Relaxed crystal structures

Bi2(SeO3)3 (Pnma), relaxed in r2SCAN:
{"group": "Pnma", "cell": {"a": 8.55, "b": 14.655, "c": 7.037}, "sites": [["Bi", "8d", 0.2308, 0.0732, 0.2097], ["Se", "4c", 0.4642, 0.25, 0.414], ["Se", "8d", 0.0488, 0.117, 0.6764], ["O", "4c", 0.161, 0.25, 0.0856], ["O", "8d", 0.0598, 0.6589, 0.7628], ["O", "8d", 0.0904, 0.028, 0.827], ["O", "8d", 0.1099, 0.5708, 0.4273], ["O", "8d", 0.2052, 0.1087, 0.5245]]}

SrSe2O5 (P-1), relaxed in r2SCAN:
{"group": "P-1", "cell": {"a": 6.932, "b": 6.993, "c": 10.909, "alpha": 85.22, "beta": 81.45, "gamma": 79.67}, "sites": [["Sr", "2i", 0.1838, 0.1081, 0.2567], ["Sr", "2i", 0.3058, 0.142, 0.6079], ["Se", "2i", 0.0826, 0.6645, 0.1211], ["Se", "2i", 0.1987, 0.6607, 0.4589], ["Se", "2i", 0.3743, 0.2306, 0.9331], ["Se", "2i", 0.3822, 0.6654, 0.714], ["O", "2i", 0.0321, 0.2754, 0.4726], ["O", "2i", 0.038, 0.7887, 0.2513], ["O", "2i", 0.1629, 0.402, 0.877], ["O", "2i", 0.1852, 0.8385, 0.7339], ["O", "2i", 0.1973, 0.4472, 0.1645], ["O", "2i", 0.2598, 0.0683, 0.0199], ["O", "2i", 0.2928, 0.8673, 0.4459], ["O", "2i", 0.3163, 0.528, 0.5956], ["O", "2i", 0.4495, 0.212, 0.3691], ["O", "2i", 0.4696, 0.1297, 0.7991]]}
